Relaxed point defects in ZrO2 (P42/nmc)

Each is one defect in a periodic cell, named by the atoms that it adds and removes. Nearby atoms may have rearranged, and its site needn't be the most stable one. Unless it was free, the lattice is the bulk crystal's, which may come from another functional.

One Zr vacancy (O40Zr19, charge -3, atomic moments summing to 0.9 μB), relaxed in r2SCAN:
59
Lattice="3.6014 7.2029 -5.2282 3.6014 7.2029 5.2282 7.2029 -3.6014 -5.2282" pbc="T T T"
Zr 9.004 5.385 -7.864
Zr 9.098 1.821 -7.833
O 7.173 5.244 -6.834
O 10.753 5.39 -6.722
O 9.043 3.565 -6.294
O 12.56 7.143 -6.22
O 8.919 7.154 -6.247
Zr 7.21 3.519 -5.27
Zr 7.244 -0.096 -5.247
Zr 7.111 7.159 -5.208
Zr 10.726 7.196 -5.185
O 7.345 8.976 -4.265
O 10.665 9.025 -4.264
O 7.252 1.711 -4.207
O 7.262 5.352 -4.234
O 10.771 5.361 -4.161
O 7.175 -1.657 -3.99
O 3.63 5.251 -3.988
O 9.012 3.547 -3.731
O 5.234 0.02 -3.613
O 5.568 3.571 -3.616
O 5.577 7.202 -3.622
O 9.058 7.157 -3.586
O 12.449 7.23 -3.618
O 8.951 10.844 -3.589
O 12.433 10.798 -3.624
Zr 5.401 1.795 -2.613
Zr 9.017 1.797 -2.592
Zr 9.029 5.304 -2.622
Zr 5.402 5.409 -2.638
Zr 5.309 8.975 -2.604
Zr 9.004 9 -2.615
O 7.178 1.632 -1.613
O 3.626 1.969 -1.613
O 7.234 5.555 -1.607
O 10.802 5.574 -1.604
O 7.162 8.948 -1.639
O 10.845 9.057 -1.64
O 7.205 12.431 -1.602
O 3.654 5.409 -1.494
O 1.95 0.027 -1.236
O 8.857 3.571 -1.236
O 5.366 7.237 -1.065
O 5.49 3.648 -1.021
O 1.847 3.66 -0.991
O 9.029 7.342 -0.962
O 8.98 10.668 -0.966
Zr 3.682 3.603 0.042
Zr 7.296 3.638 0.023
Zr 3.603 7.198 0.002
Zr 7.199 7.279 -0.039
Zr 7.163 10.894 -0.018
O 7.146 5.445 0.994
O 7.155 9.086 1.021
O 3.636 5.435 1.068
O 5.392 7.248 1.497
O 1.957 3.566 1.609
Zr 5.378 5.492 2.609
Zr 5.391 8.997 2.636

One interstitial O atom (O41Zr20, charge -1, atomic moments summing to 0.9 μB), loosely relaxed in r2SCAN:
61
Lattice="3.6014 7.2029 -5.2282 3.6014 7.2029 5.2282 7.2029 -3.6014 -5.2282" pbc="T T T"
Zr 9.044 1.844 -7.986
Zr 8.976 5.469 -7.705
O 7.324 1.834 -6.773
O 10.85 5.339 -6.763
O 7.083 5.363 -6.776
O 8.984 3.707 -6.281
O 12.488 7.192 -6.279
O 8.949 6.916 -5.98
Zr 7.422 0.01 -5.328
Zr 7.206 3.602 -5.272
Zr 6.987 7.192 -5.33
Zr 7.118 -3.349 -5.113
Zr 10.748 7.124 -5.078
O 3.347 5.472 -4.464
O 10.805 5.249 -4.153
O 10.917 9.022 -4.209
O 7.137 1.725 -4.135
O 7.267 5.477 -4.136
O 6.957 -1.58 -4.038
O 7.45 8.779 -4.037
O 8.974 3.443 -3.74
O 5.429 3.757 -3.741
O 5.287 7.231 -3.706
O 9.054 10.683 -3.702
O 12.557 10.924 -3.701
O 12.515 7.148 -3.618
O 5.036 0.062 -3.356
O 9.37 7.138 -3.356
Zr 5.378 1.963 -2.73
Zr 9.028 5.236 -2.731
Zr 5.55 5.474 -2.55
Zr 5.404 9.003 -2.558
Zr 8.858 1.727 -2.548
Zr 9.032 8.935 -2.477
O 3.656 5.766 -1.885
O 3.73 1.689 -1.54
O 7.07 1.793 -1.531
O 7.336 5.404 -1.533
O 10.677 5.511 -1.541
O 7.16 9.063 -1.533
O 1.559 -0.26 -1.116
O 9.045 3.492 -1.127
O 5.363 3.708 -1.126
O 2.048 3.862 -1.113
O 5.521 7.212 -1.053
O 9.027 10.698 -1.053
O 9.061 7.488 -0.752
O 1.802 1.808 -0.294
Zr 3.643 7.129 -0.124
Zr 7.164 10.876 -0.125
Zr 7.205 3.601 0.001
Zr 3.69 3.346 0.118
Zr 7.26 7.283 0.15
O 3.858 5.329 0.764
O 7.092 5.383 1.016
O 7.203 9.156 1.077
O 1.915 3.574 1.526
O 5.492 7.256 1.608
Zr 5.363 5.358 2.471
Zr 5.403 9 2.703
O 3.549 5.034 3.343

O in place of one Zr atom (O41Zr19, charge +2, atomic moments summing to 1.7 μB), loosely relaxed in r2SCAN:
60
Lattice="3.6014 7.2029 -5.2282 3.6014 7.2029 5.2282 7.2029 -3.6014 -5.2282" pbc="T T T"
Zr 8.874 5.438 -7.781
Zr 9.014 1.875 -7.736
O 10.765 5.161 -7.039
O 7.178 1.72 -6.741
O 7.117 5.513 -6.685
O 12.523 7.092 -6.393
O 9.072 7.235 -6.342
O 8.95 3.554 -6.128
Zr 7.201 0.056 -5.381
Zr 10.807 7.293 -5.261
Zr 7.136 3.607 -5.188
Zr 7.218 7.172 -5.139
O 7.066 -2.161 -4.501
O 10.854 5.475 -4.33
O 7.22 9.035 -4.159
O 7.21 1.853 -4.134
O 3.452 5.322 -4.109
O 7.328 5.326 -4.109
O 10.731 8.959 -4.123
O 8.751 -0.188 -3.784
O 5.578 -0.054 -3.709
O 5.35 3.649 -3.688
O 5.601 7.088 -3.655
O 8.938 7.214 -3.732
O 12.245 10.826 -3.476
O 9.203 3.568 -3.402
Zr 9.01 1.617 -2.723
Zr 5.474 1.792 -2.607
Zr 9.052 5.452 -2.65
Zr 5.434 8.871 -2.636
Zr 9.006 9 -2.637
Zr 5.537 5.371 -2.524
O 10.858 5.806 -1.764
O 3.6 1.695 -1.582
O 3.671 5.511 -1.591
O 7.194 9.05 -1.569
O 7.158 12.391 -1.601
O 7.341 1.977 -1.503
O 7.31 5.185 -1.472
O 1.796 0.127 -1.141
O 5.373 3.54 -1.068
O 1.896 3.698 -1.119
O 8.923 7.233 -1.108
O 9.038 10.753 -1.096
O 5.493 7.168 -1.038
O 9.418 3.889 -0.695
Zr 7.173 10.745 -0.167
Zr 3.612 3.551 -0.052
O 10.539 3.905 0.014
Zr 3.631 7.177 0
Zr 7.236 7.218 0.028
Zr 7.139 3.631 0.162
O 3.534 5.3 1.022
O 7.143 5.507 1.137
O 7.251 8.972 1.064
O 5.469 3.633 1.542
O 5.539 10.916 1.463
O 5.273 7.221 1.569
Zr 5.32 5.437 2.632
Zr 5.43 9.053 2.552

O in place of one Zr atom (O41Zr19, charge -2), loosely relaxed in r2SCAN:
60
Lattice="3.6014 7.2029 -5.2282 3.6014 7.2029 5.2282 7.2029 -3.6014 -5.2282" pbc="T T T"
Zr 8.93 5.376 -7.855
Zr 9.119 1.761 -7.829
O 10.773 5.252 -6.984
O 7.17 5.3 -6.753
O 12.528 7.129 -6.32
O 9.003 7.197 -6.31
O 8.989 3.503 -6.152
Zr 7.227 -0.015 -5.377
Zr 7.169 3.57 -5.216
Zr 7.159 7.162 -5.222
Zr 10.766 7.207 -5.206
O 6.819 -1.967 -4.431
O 10.622 5.386 -4.342
O 10.617 8.985 -4.257
O 7.28 1.758 -4.217
O 7.296 5.353 -4.2
O 7.244 9.025 -4.21
O 3.604 5.218 -3.97
O 8.795 -0.202 -3.731
O 5.491 0.009 -3.657
O 12.478 7.187 -3.713
O 5.538 3.554 -3.63
O 5.599 7.155 -3.649
O 8.953 7.213 -3.649
O 9.065 3.527 -3.432
O 12.205 10.742 -3.448
Zr 9.013 1.598 -2.704
Zr 5.51 1.785 -2.603
Zr 5.409 5.38 -2.642
Zr 9.041 5.411 -2.622
Zr 5.452 8.874 -2.605
Zr 9.032 9.022 -2.635
O 10.881 5.773 -1.79
O 3.691 1.92 -1.607
O 7.309 1.934 -1.566
O 7.216 5.342 -1.567
O 10.81 8.899 -1.606
O 7.192 8.993 -1.599
O 7.153 12.411 -1.591
O 3.676 5.471 -1.498
O 1.981 0.052 -1.238
O 1.914 3.69 -1.062
O 8.952 7.237 -1.051
O 5.441 3.635 -1.019
O 5.425 7.213 -1.044
O 8.984 10.703 -0.983
O 9.145 4.072 -0.748
Zr 3.689 3.566 -0.032
O 10.374 4.022 0.006
Zr 3.592 7.146 0.009
Zr 7.214 7.249 -0.029
Zr 7.129 10.885 0.005
Zr 7.201 3.669 0.125
O 7.163 9.006 1.045
O 3.503 5.313 1.06
O 7.157 5.531 1.09
O 5.231 7.218 1.516
O 5.447 3.671 1.607
Zr 5.48 8.963 2.627
Zr 5.344 5.512 2.704

O in place of one Zr atom (O41Zr19, charge -4), loosely relaxed in r2SCAN:
60
Lattice="3.6014 7.2029 -5.2282 3.6014 7.2029 5.2282 7.2029 -3.6014 -5.2282" pbc="T T T"
Zr 9 1.913 -7.938
Zr 8.965 5.424 -7.785
O 7.288 1.846 -6.782
O 7.065 5.279 -6.803
O 10.756 5.3 -6.769
O 12.355 7.196 -6.377
O 8.976 3.638 -6.295
O 8.913 7.048 -6.13
Zr 7.362 -0.037 -5.32
Zr 6.994 7.143 -5.324
Zr 7.181 3.543 -5.225
Zr 10.655 7.236 -5.087
O 4.293 4.993 -4.252
O 7.398 5.427 -4.223
O 10.723 5.351 -4.214
O 7.464 8.894 -4.237
O 10.765 9.06 -4.174
O 7.23 1.634 -4.09
O 7.104 -1.505 -3.986
O 9.097 3.431 -3.782
O 12.503 7.228 -3.711
O 5.581 7.266 -3.698
O 12.271 10.949 -3.611
O 8.993 10.808 -3.546
O 4.991 0.036 -3.441
O 5.966 3.61 -3.431
O 9.241 7.181 -3.398
Zr 9.09 5.216 -2.694
Zr 5.234 8.984 -2.686
Zr 5.359 1.857 -2.643
Zr 5.575 5.511 -2.579
Zr 8.828 1.783 -2.533
Zr 9.003 9.016 -2.517
O 3.638 5.722 -1.882
O 7.392 5.68 -1.577
O 10.825 5.674 -1.641
O 7.085 9.091 -1.626
O 7.028 1.745 -1.459
O 3.633 1.891 -1.525
O 1.826 0.044 -1.315
O 8.818 3.556 -1.292
O 1.971 3.735 -1.095
O 5.443 7.258 -1.114
O 5.429 3.838 -1.005
O 8.981 10.552 -0.864
O 9.054 7.565 -0.763
Zr 7.009 10.845 -0.25
Zr 3.605 7.196 -0.13
Zr 7.265 3.657 0.011
Zr 7.214 7.322 0.021
Zr 3.719 3.501 0.101
O 6.623 12.883 0.657
O 3.889 5.427 0.785
O 6.976 5.484 0.943
O 7.253 9.222 1.057
O 5.413 7.391 1.43
O 2.015 3.573 1.492
Zr 5.352 5.576 2.472
Zr 5.422 9.061 2.619
O 3.557 5.078 3.346

O in place of one Zr atom (O41Zr19, charge +1, atomic moments summing to 0.8 μB), loosely relaxed in r2SCAN:
60
Lattice="3.6014 7.2029 -5.2282 3.6014 7.2029 5.2282 7.2029 -3.6014 -5.2282" pbc="T T T"
Zr 9.033 1.831 -7.806
Zr 8.877 5.418 -7.778
O 10.78 5.174 -7.039
O 7.202 1.708 -6.77
O 7.112 5.525 -6.705
O 12.529 7.1 -6.362
O 9.075 7.217 -6.323
O 8.951 3.578 -6.137
Zr 7.206 0.047 -5.384
Zr 7.153 3.592 -5.179
Zr 10.81 7.264 -5.244
Zr 7.223 7.195 -5.146
O 7.032 -2.141 -4.501
O 10.769 5.442 -4.337
O 7.226 1.824 -4.16
O 7.244 9.062 -4.16
O 7.309 5.337 -4.132
O 3.606 5.389 -4.096
O 10.729 8.962 -4.15
O 8.752 -0.19 -3.771
O 5.579 -0.057 -3.699
O 5.375 3.602 -3.66
O 8.93 7.227 -3.712
O 5.654 7.145 -3.642
O 12.232 10.815 -3.465
O 9.142 3.551 -3.411
Zr 9.005 1.61 -2.716
Zr 9.043 5.447 -2.659
Zr 5.481 1.78 -2.612
Zr 5.484 5.386 -2.589
Zr 5.455 8.892 -2.62
Zr 9.012 9.016 -2.625
O 10.849 5.793 -1.778
O 3.619 1.705 -1.58
O 3.65 5.482 -1.587
O 7.202 9.065 -1.551
O 7.154 12.382 -1.602
O 7.331 1.961 -1.519
O 7.291 5.203 -1.504
O 1.789 0.098 -1.129
O 5.387 3.561 -1.056
O 1.898 3.67 -1.112
O 8.929 7.238 -1.1
O 9.04 10.751 -1.064
O 5.476 7.159 -1.038
O 9.378 3.873 -0.705
Zr 3.631 3.565 -0.059
Zr 7.17 10.796 -0.102
O 10.52 3.916 0.008
Zr 3.618 7.173 -0.01
Zr 7.23 7.225 0.013
Zr 7.149 3.65 0.149
O 3.534 5.305 1.026
O 7.157 5.513 1.119
O 7.243 8.968 1.062
O 5.5 10.858 1.484
O 5.485 3.646 1.56
O 5.261 7.22 1.576
Zr 5.313 5.444 2.645
Zr 5.438 9.052 2.561

O in place of one Zr atom (O41Zr19, charge -1, atomic moments summing to 0.9 μB), loosely relaxed in r2SCAN:
60
Lattice="3.6014 7.2029 -5.2282 3.6014 7.2029 5.2282 7.2029 -3.6014 -5.2282" pbc="T T T"
Zr 9.117 1.769 -7.851
Zr 8.891 5.384 -7.806
O 10.771 5.201 -7.047
O 7.145 5.359 -6.726
O 12.52 7.11 -6.332
O 9.009 7.193 -6.327
O 8.964 3.533 -6.15
Zr 7.219 0.044 -5.402
Zr 7.153 3.599 -5.195
Zr 7.135 7.198 -5.225
Zr 10.768 7.239 -5.224
O 6.967 -2.144 -4.51
O 10.594 5.404 -4.378
O 7.261 1.79 -4.212
O 7.288 5.371 -4.18
O 10.65 9 -4.227
O 7.228 9.06 -4.181
O 3.588 5.264 -4.001
O 8.743 -0.208 -3.756
O 5.575 -0.046 -3.685
O 12.5 7.18 -3.728
O 8.936 7.25 -3.674
O 5.501 3.566 -3.621
O 5.612 7.155 -3.643
O 12.229 10.77 -3.469
O 9.06 3.546 -3.403
Zr 8.994 1.6 -2.71
Zr 9.026 5.469 -2.668
Zr 5.496 1.762 -2.616
Zr 5.419 5.385 -2.625
Zr 5.47 8.886 -2.604
Zr 9.013 9.045 -2.626
O 10.859 5.761 -1.788
O 3.682 1.865 -1.575
O 7.3 1.936 -1.55
O 10.802 8.895 -1.59
O 7.204 9.01 -1.567
O 7.128 12.412 -1.58
O 7.261 5.267 -1.534
O 3.663 5.481 -1.51
O 1.903 0.065 -1.201
O 1.908 3.681 -1.091
O 8.946 7.221 -1.07
O 5.413 3.628 -1.016
O 5.449 7.195 -1.04
O 8.987 10.739 -0.994
O 9.301 3.913 -0.72
Zr 3.661 3.58 -0.034
O 10.451 3.926 -0.01
Zr 3.594 7.156 -0.008
Zr 7.22 7.253 -0.023
Zr 7.13 10.882 0.009
Zr 7.143 3.689 0.148
O 3.488 5.319 1.063
O 7.171 5.545 1.113
O 7.215 8.982 1.083
O 5.219 7.233 1.525
O 5.468 3.685 1.595
Zr 5.475 8.973 2.639
Zr 5.302 5.527 2.719

O in place of one Zr atom (O41Zr19, charge -3, atomic moments summing to 0.9 μB), loosely relaxed in r2SCAN:
60
Lattice="3.6014 7.2029 -5.2282 3.6014 7.2029 5.2282 7.2029 -3.6014 -5.2282" pbc="T T T"
Zr 8.939 1.909 -7.866
Zr 8.959 5.442 -7.787
O 7.259 1.815 -6.755
O 7.071 5.278 -6.773
O 10.738 5.307 -6.736
O 12.393 7.169 -6.368
O 8.972 3.588 -6.261
O 8.914 7.03 -6.107
Zr 7.354 -0.023 -5.29
Zr 6.997 7.159 -5.315
Zr 7.161 3.567 -5.215
Zr 10.665 7.226 -5.098
O 4.332 5.314 -4.555
O 7.5 8.909 -4.256
O 7.331 5.414 -4.176
O 10.797 5.361 -4.171
O 10.783 9.042 -4.161
O 7.211 1.701 -4.087
O 7.086 -1.518 -3.968
O 9.103 3.474 -3.74
O 5.614 7.304 -3.671
O 12.59 7.28 -3.714
O 9.018 10.81 -3.568
O 12.302 10.925 -3.579
O 5.696 3.656 -3.535
O 5.009 0.059 -3.428
O 9.236 7.159 -3.412
Zr 5.204 9.014 -2.674
Zr 5.36 1.892 -2.627
Zr 9.11 5.235 -2.633
Zr 5.603 5.534 -2.583
Zr 8.845 1.791 -2.535
Zr 8.989 9.007 -2.547
O 3.652 5.66 -1.972
O 10.832 5.675 -1.601
O 7.086 9.088 -1.644
O 7.041 1.714 -1.48
O 3.62 1.885 -1.543
O 7.377 5.613 -1.536
O 1.818 0.042 -1.295
O 8.856 3.526 -1.233
O 1.955 3.74 -1.083
O 5.44 7.24 -1.099
O 5.45 3.785 -1.025
O 8.989 10.55 -0.921
O 9.04 7.517 -0.783
Zr 7.044 10.762 -0.281
Zr 3.612 7.214 -0.102
Zr 7.27 3.654 0.035
Zr 7.222 7.293 0.037
Zr 3.715 3.503 0.072
O 6.635 12.85 0.589
O 3.872 5.425 0.767
O 7.031 5.473 0.992
O 7.22 9.184 1.027
O 1.989 3.577 1.486
O 5.424 7.355 1.451
Zr 5.356 5.553 2.493
Zr 5.401 9.059 2.617
O 3.559 5.064 3.34

Zr in place of one O atom (O39Zr21, charge +2), loosely relaxed in r2SCAN:
60
Lattice="3.6014 7.2029 -5.2282 3.6014 7.2029 5.2282 7.2029 -3.6014 -5.2282" pbc="T T T"
O 9.429 3.81 -8.875
Zr 9.087 1.813 -7.914
Zr 8.885 5.387 -7.546
O 7.268 1.841 -6.785
O 10.835 5.453 -6.83
O 7.078 5.369 -6.608
O 8.957 7.166 -6.286
O 8.961 3.672 -6.236
Zr 7.327 0.274 -5.333
Zr 10.764 3.55 -5.222
Zr 10.858 7.229 -5.234
Zr 7.171 7.299 -5.225
Zr 7.137 3.703 -5.134
O 10.807 5.415 -4.206
O 7.233 1.897 -4.096
O 3.647 5.265 -4.105
O 7.16 5.519 -4.061
O 7.179 9.029 -4.096
O 10.995 9.054 -4.131
O 8.783 -0.124 -3.759
O 5.228 7.32 -3.765
O 5.688 -0.183 -3.692
O 5.454 3.589 -3.653
O 9.031 3.625 -3.665
O 9.089 7.314 -3.745
Zr 9.059 5.487 -2.783
Zr 5.408 1.704 -2.672
Zr 8.974 1.812 -2.588
Zr 5.417 5.421 -2.575
Zr 9.024 9.015 -2.552
Zr 5.454 9.018 -2.548
O 7.261 12.548 -1.556
O 7.125 1.75 -1.513
O 3.615 1.792 -1.518
O 10.803 5.41 -1.499
O 3.6 5.513 -1.537
O 7.184 8.995 -1.48
O 7.312 5.383 -1.439
O 1.854 0.018 -1.168
O 1.883 3.656 -1.179
O 5.326 3.687 -1.129
O 5.386 7.176 -1.142
O 9.017 7.303 -1.089
O 5.445 10.847 -1.096
O 8.998 3.39 -1.028
O 9.003 10.706 -1.04
Zr 7.051 3.504 -0.053
Zr 7.32 14.115 -0.09
Zr 3.589 3.574 -0.013
Zr 9.066 5.37 0.028
Zr 7.081 7.227 -0.012
Zr 7.222 10.707 0.03
O 3.494 5.337 1.079
O 7.299 8.935 1.137
O 7.217 5.372 1.242
O 5.393 3.569 1.513
O 5.341 7.18 1.481
O 5.423 10.756 1.51
Zr 5.43 5.387 2.564
Zr 5.378 8.991 2.638

Zr in place of one O atom (O39Zr21, charge +4, atomic moments summing to 1.6 μB), loosely relaxed in r2SCAN:
60
Lattice="3.6014 7.2029 -5.2282 3.6014 7.2029 5.2282 7.2029 -3.6014 -5.2282" pbc="T T T"
O 9.725 4.119 -8.955
Zr 9.086 1.713 -7.851
Zr 8.983 5.433 -7.508
O 7.236 1.86 -6.736
O 7.133 5.346 -6.656
O 10.863 5.505 -6.696
O 9.037 0.088 -6.424
O 8.996 3.639 -6.294
O 8.963 7.214 -6.325
Zr 7.294 0.328 -5.307
Zr 10.745 3.53 -5.186
Zr 7.149 3.697 -5.183
Zr 10.899 7.218 -5.218
Zr 7.187 7.323 -5.235
O 7.198 1.913 -4.071
O 3.569 5.293 -4.076
O 10.788 5.403 -4.098
O 7.232 5.518 -4.095
O 7.16 9.036 -4.068
O 11.081 9.102 -4.092
O 5.706 -0.218 -3.756
O 8.75 -0.138 -3.776
O 5.293 7.274 -3.783
O 9.111 7.356 -3.789
O 5.437 3.64 -3.719
O 9.019 3.616 -3.667
Zr 9.008 5.516 -2.862
Zr 5.381 1.762 -2.654
Zr 8.979 1.794 -2.573
Zr 5.399 5.428 -2.601
Zr 8.996 9.03 -2.551
Zr 5.449 9.003 -2.547
O 7.135 1.744 -1.494
O 3.55 1.786 -1.498
O 7.251 5.346 -1.457
O 3.629 5.455 -1.492
O 7.174 8.981 -1.462
O 7.264 12.564 -1.539
O 10.825 5.361 -1.275
O 1.869 -0.052 -1.192
O 5.288 3.555 -1.198
O 5.349 7.202 -1.154
O 9.004 7.257 -1.134
O 8.99 10.745 -1.099
O 5.468 10.866 -1.109
O 8.988 3.398 -0.953
Zr 6.967 3.432 -0.09
Zr 7.361 14.095 -0.096
Zr 3.561 3.575 -0.006
Zr 8.984 5.38 -0.047
Zr 6.995 7.272 -0.002
Zr 7.23 10.725 0.033
O 3.479 5.319 1.11
O 7.325 8.934 1.144
O 7.21 5.332 1.168
O 5.392 3.545 1.45
O 5.357 7.172 1.472
O 5.418 10.706 1.51
Zr 5.455 5.351 2.575
Zr 5.333 8.953 2.681

Zr in place of one O atom (O39Zr21, charge +6), loosely relaxed in r2SCAN:
60
Lattice="3.6014 7.2029 -5.2282 3.6014 7.2029 5.2282 7.2029 -3.6014 -5.2282" pbc="T T T"
O 9.74 4.135 -8.963
Zr 9.08 1.726 -7.842
Zr 9.015 5.429 -7.467
O 7.206 1.858 -6.728
O 7.136 5.334 -6.686
O 10.868 5.476 -6.588
O 9.028 0.098 -6.455
O 8.969 7.241 -6.352
O 8.994 3.597 -6.329
Zr 7.333 0.357 -5.294
Zr 3.81 6.881 -5.304
Zr 7.192 7.364 -5.258
Zr 10.722 3.543 -5.171
Zr 7.11 3.669 -5.245
Zr 10.921 7.196 -5.192
O 7.162 1.915 -4.051
O 7.205 5.507 -4.127
O 11.06 9.08 -4.079
O 3.566 5.297 -4.041
O 10.745 5.404 -3.969
O 7.173 9.062 -4.046
O 5.915 -0.359 -3.765
O 8.826 -0.077 -3.793
O 5.421 3.652 -3.768
O 5.318 7.279 -3.812
O 9.059 7.342 -3.797
O 8.982 3.6 -3.705
Zr 8.882 5.494 -2.967
Zr 5.389 1.796 -2.647
Zr 8.997 1.765 -2.589
Zr 5.348 5.424 -2.627
Zr 5.441 9.028 -2.556
Zr 8.979 9.053 -2.583
O 3.53 1.802 -1.474
O 7.168 1.759 -1.476
O 3.631 5.427 -1.456
O 7.164 8.942 -1.459
O 7.25 12.581 -1.514
O 7.264 5.353 -1.444
O 1.867 -0.062 -1.243
O 5.291 3.519 -1.248
O 5.307 7.207 -1.207
O 8.952 10.748 -1.16
O 8.997 7.182 -1.065
O 5.468 10.843 -1.14
O 10.874 5.383 -1.012
O 8.996 3.513 -0.927
Zr 6.93 3.369 -0.115
Zr 3.55 3.6 -0.005
Zr 9.002 5.377 0.004
Zr 6.89 7.321 -0.047
Zr 7.224 10.717 0.049
O 3.516 5.339 1.144
O 7.271 5.381 1.101
O 7.38 8.892 1.144
O 5.432 3.565 1.406
O 5.365 7.199 1.428
O 5.437 10.679 1.479
Zr 5.434 5.369 2.57
Zr 5.323 8.97 2.726

Zr in place of one O atom (O39Zr21, charge +3, atomic moments summing to 0.8 μB), loosely relaxed in r2SCAN:
60
Lattice="3.6014 7.2029 -5.2282 3.6014 7.2029 5.2282 7.2029 -3.6014 -5.2282" pbc="T T T"
O 9.631 4.025 -8.913
Zr 9.093 1.747 -7.864
Zr 8.957 5.422 -7.506
O 7.242 1.865 -6.747
O 10.857 5.504 -6.737
O 7.122 5.346 -6.64
O 8.993 3.647 -6.27
O 8.954 7.2 -6.305
Zr 7.292 0.295 -5.32
Zr 10.764 3.527 -5.195
Zr 7.15 3.689 -5.164
Zr 10.89 7.235 -5.229
Zr 7.172 7.318 -5.231
O 7.199 1.901 -4.08
O 3.573 5.29 -4.093
O 10.79 5.407 -4.14
O 7.229 5.521 -4.086
O 7.159 9.032 -4.08
O 11.077 9.101 -4.101
O 8.73 -0.157 -3.768
O 5.278 7.282 -3.77
O 9.12 7.355 -3.778
O 5.638 -0.191 -3.731
O 5.444 3.634 -3.701
O 9.022 3.619 -3.664
Zr 9.034 5.516 -2.856
Zr 5.383 1.745 -2.656
Zr 8.97 1.793 -2.579
Zr 5.423 5.435 -2.59
Zr 5.459 9.002 -2.536
Zr 9.005 9.034 -2.548
O 7.264 12.551 -1.554
O 7.128 1.723 -1.504
O 3.563 1.792 -1.503
O 7.276 5.367 -1.458
O 3.634 5.475 -1.508
O 7.188 9.003 -1.466
O 10.816 5.36 -1.364
O 1.866 -0.039 -1.178
O 5.309 3.595 -1.179
O 1.849 3.697 -1.192
O 5.374 7.198 -1.134
O 9.006 7.269 -1.13
O 9 10.744 -1.08
O 5.465 10.864 -1.102
O 8.985 3.368 -0.989
Zr 7.012 3.466 -0.076
Zr 7.328 14.103 -0.111
Zr 3.581 3.571 -0.02
Zr 9.022 5.362 -0.034
Zr 7.062 7.244 0.015
Zr 7.232 10.727 0.034
O 3.466 5.316 1.093
O 7.308 8.95 1.146
O 7.198 5.339 1.184
O 5.376 3.551 1.47
O 5.34 7.169 1.485
O 5.408 10.723 1.514
Zr 5.453 5.356 2.579
Zr 5.345 8.961 2.655

Zr in place of one O atom (O39Zr21, charge +1, atomic moments summing to 0.6 μB), loosely relaxed in r2SCAN:
60
Lattice="3.6014 7.2029 -5.2282 3.6014 7.2029 5.2282 7.2029 -3.6014 -5.2282" pbc="T T T"
O 9.236 3.681 -8.901
Zr 9.069 1.813 -7.915
Zr 8.913 5.388 -7.616
O 10.836 5.448 -6.885
O 7.283 1.821 -6.764
O 7.094 5.367 -6.647
O 8.974 7.157 -6.296
O 8.979 3.679 -6.242
Zr 7.347 0.215 -5.276
Zr 3.741 6.963 -5.271
Zr 10.78 3.554 -5.229
Zr 7.159 3.68 -5.157
Zr 10.841 7.226 -5.24
Zr 7.204 7.273 -5.232
O 10.79 5.416 -4.238
O 7.241 1.891 -4.098
O 3.64 5.272 -4.109
O 7.177 5.484 -4.09
O 7.151 9.021 -4.133
O 10.908 9.005 -4.115
O 5.561 -0.08 -3.723
O 8.867 -0.034 -3.707
O 9.041 3.612 -3.669
O 5.276 7.241 -3.712
O 9.034 7.296 -3.75
O 8.996 10.767 -3.68
O 5.468 3.596 -3.637
Zr 9.038 5.474 -2.78
Zr 5.407 1.733 -2.674
Zr 8.986 1.836 -2.57
Zr 5.432 5.404 -2.555
Zr 5.435 9.013 -2.61
Zr 9.045 8.995 -2.54
O 10.787 5.403 -1.55
O 3.635 1.786 -1.535
O 7.137 1.759 -1.514
O 7.299 5.386 -1.454
O 3.594 5.486 -1.539
O 7.178 9 -1.516
O 7.271 12.562 -1.548
O 1.863 0.035 -1.134
O 1.887 3.6 -1.13
O 5.35 3.683 -1.086
O 5.385 7.182 -1.11
O 9.026 7.304 -1.107
O 5.433 10.847 -1.073
O 9.007 3.404 -1.029
O 9.009 10.697 -1.023
Zr 7.084 3.503 -0.012
Zr 3.608 3.586 0.002
Zr 9.094 5.385 0.037
Zr 7.109 7.261 -0.004
Zr 7.209 10.739 0.009
O 3.561 5.364 1.074
O 7.259 8.991 1.121
O 7.192 5.387 1.197
O 5.36 7.208 1.508
O 5.395 10.771 1.533
Zr 5.43 5.4 2.561
Zr 5.392 9.004 2.652

Zr in place of one O atom (O39Zr21, charge +5, atomic moments summing to 0.8 μB), loosely relaxed in r2SCAN:
60
Lattice="3.6014 7.2029 -5.2282 3.6014 7.2029 5.2282 7.2029 -3.6014 -5.2282" pbc="T T T"
O 9.824 4.254 -8.97
Zr 9.07 1.671 -7.823
Zr 9.012 5.456 -7.468
O 7.224 1.853 -6.718
O 7.133 5.345 -6.685
O 10.884 5.497 -6.635
O 9.014 0.054 -6.418
O 9.002 3.63 -6.317
O 8.973 7.227 -6.325
Zr 7.286 0.33 -5.286
Zr 7.183 7.352 -5.251
Zr 10.742 3.52 -5.186
Zr 7.14 3.672 -5.221
Zr 10.92 7.232 -5.211
O 7.181 1.913 -4.065
O 10.765 5.411 -4.056
O 7.239 5.511 -4.133
O 7.155 9.046 -4.059
O 11.085 9.105 -4.07
O 3.555 5.308 -4.048
O 5.708 -0.236 -3.755
O 8.756 -0.125 -3.761
O 5.325 7.258 -3.788
O 9.091 7.368 -3.804
O 5.431 3.648 -3.742
O 9.008 3.609 -3.68
Zr 8.957 5.522 -2.977
Zr 5.385 1.777 -2.65
Zr 8.99 1.774 -2.568
Zr 5.379 5.415 -2.609
Zr 5.442 8.997 -2.554
Zr 8.979 9.044 -2.552
O 7.144 1.748 -1.489
O 3.552 1.795 -1.494
O 7.314 5.326 -1.49
O 3.619 5.43 -1.472
O 7.16 8.976 -1.454
O 7.274 12.563 -1.532
O 1.868 -0.034 -1.206
O 5.297 3.561 -1.21
O 10.772 5.336 -1.239
O 5.35 7.168 -1.16
O 8.988 7.23 -1.113
O 8.98 10.737 -1.12
O 5.472 10.878 -1.111
O 9.001 3.394 -0.889
Zr 6.969 3.419 -0.091
Zr 7.39 14.085 -0.092
Zr 3.563 3.582 -0.005
Zr 8.999 5.366 -0.031
Zr 6.973 7.296 -0.001
Zr 7.23 10.734 0.039
O 3.487 5.32 1.123
O 7.202 5.342 1.11
O 7.321 8.934 1.15
O 5.394 3.544 1.441
O 5.347 7.183 1.46
O 5.418 10.692 1.503
Zr 5.452 5.352 2.562
Zr 5.328 8.946 2.69
